Relaxed structures: YBiO3

In YBiO3, one Bi atom in 8 was replaced by As, Zr or Sn. All runs used one cell of 40 atoms, in which the atoms and the lattice relaxed.

YBiO3 (C2/c), relaxed in r2SCAN:
{"group": "C2/c", "cell": {"a": 10.428, "b": 6.216, "c": 10.65, "beta": 108.5}, "sites": [["Bi", "8f", 0.1362, 0.1626, 0.6355], ["O", "8f", 0.0764, 0.1669, 0.0786], ["O", "8f", 0.1492, 0.0373, 0.8251], ["O", "8f", 0.171, 0.4574, 0.3672], ["Y", "4c", 0.25, 0.25, 0], ["Y", "4e", 0, 0.2503, 0.25]]}

YBiO3 (C2/c), relaxed in r2SCAN+D3(BJ):
{"group": "C2/c", "cell": {"a": 10.368, "b": 6.158, "c": 10.616, "beta": 108.31}, "sites": [["Bi", "8f", 0.1351, 0.1686, 0.6334], ["O", "8f", 0.0755, 0.1657, 0.0777], ["O", "8f", 0.1495, 0.0399, 0.8235], ["O", "8f", 0.1716, 0.4531, 0.3702], ["Y", "4c", 0.25, 0.25, 0], ["Y", "4e", 0, 0.2485, 0.25]]}

YBiO3 (C2/c), relaxed in HISS:
{"group": "C2/c", "cell": {"a": 10.411, "b": 6.21, "c": 10.616, "beta": 108.37}, "sites": [["Bi", "8f", 0.1377, 0.156, 0.639], ["O", "8f", 0.0788, 0.1655, 0.0813], ["O", "8f", 0.1484, 0.0363, 0.8262], ["O", "8f", 0.1719, 0.4605, 0.3632], ["Y", "4c", 0.25, 0.25, 0], ["Y", "4e", 0, 0.2533, 0.25]]}

As substituting for Bi in YBiO3 (C2/c), 1 in 8, relaxed in r2SCAN:
40
Lattice="0.0176 6.2238 0.016 -10.4171 -0.0291 -0.0163 1.8351 -3.0813 10.0915" pbc="T T T"
Y -2.581 4.627 0.008
O -9.867 1.012 0.75
O -4.671 4.154 0.794
O -7.428 -0.309 1.269
O -2.245 2.814 1.332
Bi -4.281 2.11 1.398
Bi -9.436 5.194 1.382
O -2.099 -0.269 1.747
O -7.262 2.801 1.728
Y -0.835 1.563 2.505
Y -6.033 4.693 2.558
O 0.476 -0.187 3.289
O -4.689 2.944 3.316
O -4.658 -0.173 3.634
Bi -7.877 2.125 3.636
Bi -2.656 -0.992 3.657
O 0.526 2.883 3.661
O -7.497 4.155 4.12
O -2.218 1.06 4.23
Y -9.473 -1.558 5.034
Y -4.275 1.556 5.034
O -1.178 -1.046 5.832
O -6.313 2.177 5.916
O -9.143 0.247 6.385
Bi -0.765 0.996 6.437
O -4.074 3.397 6.526
As -5.836 3.812 6.584
O -3.672 0.379 6.842
O -9.071 3.301 6.811
Y -2.567 -1.522 7.578
Y -7.777 1.516 7.563
O -6.273 3.315 8.241
O -1.142 0.161 8.36
Bi 0.801 -2.084 8.698
O -1.176 3.343 8.732
O -6.361 0.318 8.792
Bi -4.335 1.067 8.77
O -3.901 -1 9.292
O 1.326 2.096 9.31
Y -5.969 -1.537 10.058

As substituting for Bi in YBiO3 (C2/c), 1 in 8, relaxed in PBEsol:
40
Lattice="0.0028 6.1537 0.0294 -10.3193 -0.0045 0.0071 1.8025 -3.0289 9.9958" pbc="T T T"
Y -2.556 4.52 0.035
O -9.805 1.051 0.74
O -4.669 4.139 0.774
O -2.274 2.645 1.224
O -7.369 5.751 1.176
Bi -4.364 2.062 1.415
Bi -9.446 5.136 1.409
O -1.923 -0.433 1.806
O -7.062 2.645 1.795
Y -0.861 1.539 2.492
Y -6.022 4.655 2.56
O -9.703 -0.046 3.287
O -4.54 3.052 3.326
O -4.673 -0.071 3.576
O 0.453 2.935 3.598
Bi -2.699 -1.031 3.71
Bi -7.883 2.066 3.697
O -7.443 4.134 4.123
O -2.206 1.076 4.213
Y -9.381 -1.465 5.011
Y -4.238 1.603 5.005
O -1.199 -1.035 5.744
O -6.291 2.169 5.852
O -9.068 0.342 6.304
Bi -0.821 1.038 6.374
O -4.065 3.47 6.411
As -5.848 3.837 6.505
O -3.548 0.49 6.817
O -8.988 3.351 6.802
Y -2.559 -1.471 7.531
Y -7.74 1.559 7.54
O -6.209 3.299 8.179
O -1.055 0.099 8.291
Bi 0.737 -1.992 8.662
O -1.237 3.27 8.677
O -6.349 0.337 8.761
Bi -4.333 1.149 8.762
O -3.877 -0.96 9.231
O 1.296 2.071 9.269
Y -5.938 -1.514 9.986

As substituting for Bi in YBiO3 (C2/c), 1 in 8, relaxed in r2SCAN+D3(BJ):
40
Lattice="0.0149 6.1597 0.0197 -10.3573 -0.0244 -0.0284 1.8376 -3.0444 10.0721" pbc="T T T"
Y -2.565 4.568 0.01
O -9.819 1.002 0.729
O -4.655 4.107 0.777
O -7.387 -0.352 1.205
O -2.24 2.731 1.281
Bi -4.281 2.053 1.382
Bi -9.404 5.11 1.357
O -7.195 2.728 1.743
O -2.06 -0.318 1.771
Y -0.834 1.536 2.502
Y -6.005 4.639 2.548
O 0.518 -0.171 3.273
O -4.623 2.932 3.296
O -4.638 -0.167 3.63
Bi -7.84 2.064 3.65
Bi -2.65 -1.021 3.679
O 0.514 2.847 3.675
O -7.446 4.101 4.115
O -2.199 1.045 4.228
Y -9.408 -1.528 5.013
Y -4.246 1.554 5.022
O -1.17 -1.026 5.806
O -6.282 2.177 5.885
O -9.081 0.287 6.329
Bi -0.763 1.027 6.406
O -4.051 3.415 6.471
As -5.812 3.819 6.543
O -3.624 0.419 6.843
O -9.02 3.296 6.809
Y -7.726 1.52 7.544
Y -2.541 -1.491 7.56
O -6.226 3.31 8.201
O -1.096 0.164 8.327
Bi 0.805 -2.017 8.704
O -1.168 3.327 8.743
O -6.317 0.344 8.795
Bi -4.295 1.105 8.776
O -3.863 -0.974 9.274
O 1.336 2.084 9.309
Y -5.925 -1.518 10.031

As substituting for Bi in YBiO3 (C2/c), 1 in 8, relaxed in HSE06:
40
Lattice="0.0204 6.2596 0.0134 -10.4323 -0.034 -0.0063 1.8266 -3.1024 10.0756" pbc="T T T"
Y -2.587 4.663 0.008
O -9.868 1.019 0.776
O -4.661 4.185 0.82
O -7.441 -0.262 1.336
Bi -4.262 2.167 1.417
O -2.244 2.883 1.38
Bi -9.426 5.267 1.415
O -2.119 -0.225 1.718
O -7.296 2.861 1.705
Y -0.833 1.589 2.498
Y -6.035 4.73 2.558
O 0.44 -0.192 3.297
O -4.734 2.944 3.324
Bi -2.653 -0.948 3.616
O -4.653 -0.174 3.618
Bi -7.886 2.185 3.6
O 0.539 2.916 3.623
O -7.517 4.193 4.108
O -2.232 1.072 4.209
Y -9.495 -1.579 5.036
Y -4.287 1.552 5.027
O -1.174 -1.062 5.848
O -6.311 2.166 5.936
O -9.168 0.207 6.421
Bi -0.76 0.951 6.456
O -4.08 3.367 6.556
As -5.835 3.786 6.604
O -3.704 0.335 6.814
O -9.082 3.291 6.786
Y -2.581 -1.551 7.569
Y -7.793 1.501 7.554
O -6.293 3.307 8.254
O -1.184 0.158 8.367
Bi 0.791 -2.152 8.653
O -6.37 0.281 8.744
Bi -4.359 1.015 8.721
O -1.175 3.339 8.681
O -3.924 -1.018 9.271
O 1.307 2.098 9.272
Y -5.986 -1.548 10.049

As substituting for Bi in YBiO3 (C2/c), 1 in 8, relaxed in HISS:
40
Lattice="0.0208 6.217 0.0124 -10.3981 -0.0345 -0.0285 1.842 -3.0829 10.071" pbc="T T T"
Y -2.578 4.633 0.002
O -9.83 0.992 0.763
O -4.638 4.136 0.818
O -7.428 -0.277 1.315
Bi -4.244 2.138 1.405
O -2.246 2.848 1.371
Bi -9.394 5.216 1.39
O -2.107 -0.236 1.724
O -7.272 2.828 1.701
Y -0.823 1.576 2.496
Y -6.009 4.693 2.54
O 0.446 -0.209 3.283
O -4.715 2.903 3.297
Bi -2.634 -0.954 3.606
O -4.613 -0.191 3.604
Bi -7.845 2.153 3.582
O 0.564 2.876 3.628
O -7.481 4.14 4.089
O -2.22 1.044 4.194
Y -9.455 -1.573 5.012
Y -4.264 1.54 5.015
O -1.151 -1.036 5.85
O -6.276 2.172 5.92
O -9.138 0.217 6.395
Bi -0.742 0.958 6.448
O -4.068 3.357 6.536
As -5.806 3.777 6.581
O -3.688 0.34 6.809
O -9.042 3.276 6.771
Y -7.747 1.493 7.53
Y -2.557 -1.54 7.555
O -6.265 3.304 8.218
O -1.171 0.178 8.342
Bi 0.812 -2.126 8.647
O -6.314 0.298 8.728
Bi -4.319 1.018 8.704
O -1.136 3.335 8.679
O -3.896 -0.994 9.248
O 1.318 2.101 9.259
Y -5.945 -1.539 10.027

Zr substituting for Bi in YBiO3 (C2/c), 1 in 8, relaxed in r2SCAN:
40
Lattice="-0.0271 6.0841 0.0156 -10.2848 0.0449 0.001 1.8173 -3.0249 9.9565" pbc="T T T"
Y -7.754 1.701 0.009
O -4.888 4.481 0.558
O -9.809 1.071 0.792
O -2.297 2.773 1.322
Bi -9.403 5.059 1.331
Bi -4.1 1.445 1.497
O -7.388 -0.051 1.551
O -2.266 -0.041 1.667
O -7.47 2.863 1.917
Y -0.817 1.65 2.519
Y -5.976 4.447 2.518
O -4.547 -0.039 3.19
O -4.605 2.784 3.163
O -9.573 -0.025 3.343
Bi -7.808 1.447 3.502
Bi -2.447 4.969 3.643
O -9.573 2.716 3.801
O -2.135 0.989 4.237
O -6.91 4.649 4.686
Y -4.334 1.378 4.942
Y -9.181 4.525 5.064
O -1.04 -1.054 5.718
O -6.279 2.1 5.786
Bi -0.603 1.077 6.197
Zr -5.68 4.081 6.219
O -3.818 3.108 6.265
O -4.383 -0.33 6.413
O -8.939 0.219 6.491
O 1.17 3.122 6.792
Y -2.521 -1.55 7.367
Y -7.582 1.641 7.509
O -6.536 -2.267 7.969
O -1.597 0.466 8.037
Bi -4.101 1.092 8.65
Bi 0.855 -2.005 8.65
O -1.204 3.404 8.703
O -3.893 -0.976 9.116
O -6.255 0.754 9.115
O 1.246 2.025 9.269
Y -0.894 1.49 9.952

Zr substituting for Bi in YBiO3 (C2/c), 1 in 8, relaxed in PBEsol:
40
Lattice="-0.0273 6.0344 0.024 -10.214 0.0451 0.0046 1.8015 -2.9864 9.8612" pbc="T T T"
Y -7.692 1.696 0.03
O -4.841 4.536 0.561
O -9.744 1.064 0.76
O -2.272 2.725 1.261
Bi -9.331 4.953 1.293
Bi -4.068 1.38 1.435
O -7.315 -0.01 1.572
O -2.224 -0.076 1.652
O -7.479 2.887 1.921
Y -0.81 1.611 2.479
Y -5.935 4.404 2.499
O -4.566 2.76 3.119
O -4.489 -0.084 3.206
O -9.538 -0.049 3.319
Bi -7.753 1.394 3.486
Bi -2.44 4.887 3.626
O 0.654 2.615 3.81
O -2.12 0.987 4.209
O -6.868 4.654 4.647
Y -4.297 1.388 4.889
Y -9.124 4.474 5.019
O -1.036 -1.065 5.664
O -6.24 2.105 5.722
Bi -0.576 1.11 6.078
O -3.788 3.108 6.222
Zr -5.649 4.076 6.171
O -4.363 -0.293 6.395
O -8.86 0.182 6.451
O 1.134 3.06 6.728
Y -2.495 -1.5 7.311
Y -7.534 1.625 7.438
O -6.512 -2.223 7.9
O -1.663 0.552 7.927
Bi -4.062 1.129 8.55
Bi 0.893 -1.943 8.577
O -1.17 -2.573 8.677
O -3.838 -0.942 9.09
O -6.243 0.774 9.067
O 1.246 1.996 9.189
Y -0.882 1.493 9.84

Zr substituting for Bi in YBiO3 (C2/c), 1 in 8, relaxed in r2SCAN+D3(BJ):
40
Lattice="-0.0203 6.044 0.0138 -10.2326 0.0333 -0.0049 1.8105 -3.0059 9.9266" pbc="T T T"
Y -7.708 1.678 0.011
O -4.853 4.469 0.553
O -9.76 1.042 0.771
O -2.271 2.732 1.287
Bi -9.342 4.978 1.297
O -7.349 -0.074 1.525
Bi -4.074 1.409 1.472
O -2.247 -0.065 1.669
O -7.443 2.831 1.922
Y -0.806 1.625 2.508
Y -5.938 4.404 2.506
O -4.551 2.766 3.139
O -4.529 -0.047 3.179
O -9.526 -0.058 3.316
Bi -7.76 1.397 3.501
Bi -2.417 4.896 3.637
O -9.525 2.656 3.812
O -2.116 0.971 4.225
O -6.868 4.637 4.663
Y -4.302 1.363 4.915
Y -9.132 4.478 5.039
O -1.036 -1.052 5.699
O -6.253 2.086 5.743
Bi -0.6 1.098 6.156
O -3.787 3.088 6.239
Zr -5.646 4.061 6.192
O -4.368 -0.316 6.413
O -8.893 0.208 6.456
O 1.162 3.098 6.778
Y -2.503 -1.534 7.348
Y -7.538 1.616 7.476
O -6.506 -2.255 7.941
O -1.612 0.492 7.995
Bi 0.869 -1.969 8.636
Bi -4.076 1.106 8.623
O -1.185 3.41 8.706
O -3.863 -0.96 9.098
O -6.235 0.757 9.114
O 1.253 2.007 9.238
Y -0.874 1.473 9.911

Zr substituting for Bi in YBiO3 (C2/c), 1 in 8, relaxed in HSE06:
40
Lattice="-0.0368 6.0982 0.0183 -10.2896 0.0613 0.0047 1.8194 -3.0306 9.945" pbc="T T T"
O -4.915 4.467 0.553
O -9.812 1.102 0.821
O -2.323 2.819 1.367
Bi -9.439 5.143 1.385
Bi -4.11 1.492 1.524
O -7.408 -0.016 1.595
O -2.283 -0.002 1.648
O -7.456 2.883 1.9
Y -0.829 1.688 2.521
Y -5.99 4.478 2.517
O -4.538 -0.025 3.178
O -4.644 2.791 3.174
O -9.573 0.028 3.365
Bi -7.824 1.507 3.483
Bi -2.424 -1.059 3.595
O -9.573 2.788 3.755
O -2.148 1.003 4.22
O -6.914 4.639 4.692
Y -4.347 1.387 4.949
Y -9.181 4.558 5.072
O -1.034 -1.05 5.711
O -6.271 2.104 5.814
Bi -0.594 1.037 6.219
Zr -5.684 4.079 6.223
O -3.83 3.116 6.258
O -4.371 -0.347 6.38
O -8.943 0.226 6.512
O 1.176 3.128 6.777
Y -2.526 -1.561 7.347
Y -7.586 1.661 7.518
O -6.524 -2.277 7.966
O -1.559 0.428 8.045
Bi 0.837 -2.045 8.62
Bi -4.112 1.063 8.634
O -1.213 3.378 8.65
O -3.905 -0.988 9.087
O -6.235 0.74 9.069
O 1.23 2.037 9.263
Y -0.916 1.504 9.944
Y -5.945 -1.312 9.95

Sn substituting for Bi in YBiO3 (C2/c), 1 in 8, spin-polarized, relaxed in r2SCAN:
40
Lattice="0.012 6.2007 -0.0079 -10.3972 -0.02 0.0364 1.7835 -3.1098 10.0536" pbc="T T T"
Y -2.56 4.615 0.016
O -9.859 1.027 0.815
O -4.671 4.122 0.797
O -7.391 -0.27 1.307
Bi -4.235 2.052 1.373
O -2.231 2.81 1.372
Bi -9.406 5.176 1.353
O -2.08 -0.276 1.778
O -7.368 2.872 1.82
Y -0.824 1.53 2.525
Y -6.036 4.631 2.542
O 0.573 -0.2 3.275
O -4.745 2.853 3.266
Bi -2.663 -1.034 3.689
O -4.664 -0.238 3.66
Bi -7.849 1.997 3.689
O 0.585 2.854 3.658
O -2.213 1.02 4.237
O -7.314 4.084 4.412
Y -4.287 1.544 5.049
Y 0.897 4.639 5.035
O -1.201 -1.079 5.811
O -6.374 1.953 5.849
O -4.048 3.499 6.246
Sn -6.056 3.964 6.289
O -9.16 0.186 6.443
Bi -0.788 0.974 6.457
O -9.172 3.2 6.776
O -3.648 0.398 6.858
Y -2.621 -1.566 7.533
Y -7.765 1.495 7.561
O -6.612 3.474 8.198
O -1.177 0.099 8.359
Bi 0.778 -2.127 8.643
O -1.233 3.28 8.687
Bi -4.313 1.067 8.788
O -6.361 0.405 8.886
O -3.959 -1.015 9.272
O 1.267 2.037 9.265
Y -6.046 -1.524 10.032

Sn substituting for Bi in YBiO3 (C2/c), 1 in 8, spin-polarized, relaxed in PBEsol:
40
Lattice="-0.0129 6.1144 0.0218 -10.2994 0.0222 0.0436 1.7718 -3.0257 9.9618" pbc="T T T"
Y -2.54 4.488 0.062
O -9.813 1.077 0.779
O -4.683 4.119 0.786
O -7.348 5.772 1.187
O -2.298 2.599 1.258
Bi -4.364 2.012 1.424
Bi -9.441 5.119 1.368
O -1.822 -0.502 1.86
O -7.157 2.692 1.883
Y -0.863 1.501 2.499
Y -6.048 4.611 2.561
O -9.539 0.008 3.312
O -4.575 3.013 3.301
O -4.679 -0.08 3.569
O 0.516 2.919 3.55
Bi -7.895 1.909 3.74
Bi -2.717 -1.067 3.766
O -2.202 1.05 4.21
O -7.277 4.134 4.418
Y 0.875 -1.494 4.984
Y -4.241 1.612 5.032
O -1.21 -1.049 5.725
O -6.308 1.976 5.824
O -4.007 3.597 6.163
Sn -6.038 4.022 6.224
O -9.064 0.272 6.362
Bi -0.815 1.045 6.404
O 1.147 3.18 6.682
O -3.476 0.556 6.844
Y -2.584 -1.475 7.503
Y -7.709 1.552 7.526
O -6.605 3.522 8.134
O -1.053 0.065 8.297
Bi 0.751 -2.023 8.571
O -1.275 3.224 8.664
Bi -4.295 1.192 8.786
O -6.342 0.486 8.889
O -3.926 -0.93 9.201
O 1.257 2.016 9.234
Y -6.002 -1.459 9.952

Sn substituting for Bi in YBiO3 (C2/c), 1 in 8, spin-polarized, relaxed in r2SCAN+D3(BJ):
40
Lattice="0.0052 6.1311 -0.0004 -10.3363 -0.0083 0.022 1.7903 -3.0649 10.0339" pbc="T T T"
Y -2.543 4.545 0.024
O -9.816 1.023 0.785
O -4.661 4.077 0.782
O -7.346 -0.302 1.235
O -2.241 2.704 1.314
Bi -9.379 5.099 1.332
Bi -4.255 1.996 1.364
O -1.998 -0.361 1.814
O -7.309 2.793 1.838
Y -0.829 1.499 2.519
Y -6.02 4.58 2.538
O -9.675 -0.156 3.287
O -4.675 2.856 3.252
O -4.648 -0.218 3.648
Bi -2.665 -1.07 3.724
Bi -7.836 1.925 3.7
O 0.566 2.831 3.656
O -2.197 1.004 4.229
O -7.27 4.058 4.407
Y 0.89 -1.53 5.031
Y -4.255 1.548 5.039
O -1.193 -1.056 5.782
O -6.328 1.952 5.833
O -4.018 3.526 6.19
Sn -6.027 3.976 6.246
O -9.096 0.231 6.389
Bi -0.786 1.011 6.432
O 1.202 3.197 6.742
O -3.58 0.456 6.862
Y -2.592 -1.526 7.52
Y -7.709 1.505 7.542
O -6.577 3.486 8.156
O -1.12 0.1 8.327
Bi 0.786 -2.059 8.64
O -1.227 3.26 8.705
Bi -4.269 1.122 8.795
O -6.315 0.457 8.906
O -3.921 -0.975 9.249
O 1.279 2.024 9.263
Y -6.001 -1.491 10

Sn substituting for Bi in YBiO3 (C2/c), 1 in 8, spin-polarized, relaxed in HSE06:
40
Lattice="0.0137 6.2409 -0.0101 -10.4117 -0.0228 0.0502 1.7717 -3.1332 10.0328" pbc="T T T"
Y -2.571 4.659 0.015
O -9.86 1.04 0.848
O -4.663 4.155 0.82
O -7.412 -0.237 1.371
Bi -4.218 2.117 1.394
O -2.228 2.883 1.416
Bi -9.409 5.255 1.393
O -2.104 -0.225 1.748
O -7.379 2.926 1.801
Y -0.824 1.563 2.52
Y -6.036 4.672 2.541
O 0.522 -0.21 3.283
O -4.78 2.866 3.278
Bi -2.66 -0.986 3.644
O -4.658 -0.233 3.637
O 0.594 2.893 3.625
Bi -7.851 2.071 3.663
O -2.227 1.036 4.219
O -7.328 4.105 4.407
Y -4.302 1.542 5.039
Y 0.894 4.663 5.025
O -1.196 -1.092 5.824
O -6.386 1.948 5.854
O -4.059 3.463 6.284
Sn -6.057 3.934 6.313
O -9.185 0.154 6.476
Bi -0.784 0.931 6.465
O -3.702 0.341 6.821
O -9.177 3.206 6.758
Y -2.635 -1.594 7.52
Y -7.787 1.488 7.556
O -6.629 3.462 8.212
O -1.23 0.108 8.358
Bi 0.766 -2.191 8.603
O -1.234 3.287 8.639
Bi -4.341 1.008 8.733
O -6.373 0.356 8.821
O 1.243 2.045 9.228
O -3.981 -1.038 9.252
Y -6.065 -1.539 10.022

Sn substituting for Bi in YBiO3 (C2/c), 1 in 8, spin-polarized, relaxed in HISS:
40
Lattice="0.0135 6.2034 -0.0119 -10.3746 -0.0225 0.0273 1.7875 -3.1173 10.0269" pbc="T T T"
Y -2.565 4.632 0.008
O -9.819 1.015 0.833
O -4.641 4.11 0.818
O -7.398 -0.248 1.353
Bi -4.204 2.095 1.382
O -2.232 2.851 1.406
Bi -9.376 5.215 1.369
O -2.089 -0.238 1.752
O -7.348 2.894 1.793
Y -0.815 1.554 2.516
Y -6.012 4.642 2.527
O 0.529 -0.222 3.271
O -4.762 2.829 3.252
Bi -2.637 -0.991 3.632
O -4.616 -0.25 3.624
Bi -7.808 2.047 3.64
O 0.62 2.861 3.625
O -2.212 1.008 4.202
O -7.287 4.057 4.389
Y -4.275 1.53 5.023
Y 0.905 4.634 5.02
O -1.174 -1.068 5.824
O -6.345 1.946 5.844
O -4.047 3.46 6.253
Sn -6.027 3.912 6.289
O -9.151 0.163 6.45
Bi -0.77 0.932 6.457
O -9.125 3.199 6.74
O -3.68 0.348 6.815
Y -2.612 -1.587 7.503
Y -7.742 1.478 7.533
O -6.591 3.458 8.175
O -1.217 0.123 8.335
Bi 0.785 -2.17 8.594
O -1.197 3.28 8.628
Bi -4.302 1.009 8.712
O -6.317 0.371 8.806
O -3.952 -1.014 9.224
O 1.252 2.051 9.211
Y -6.022 -1.532 9.998
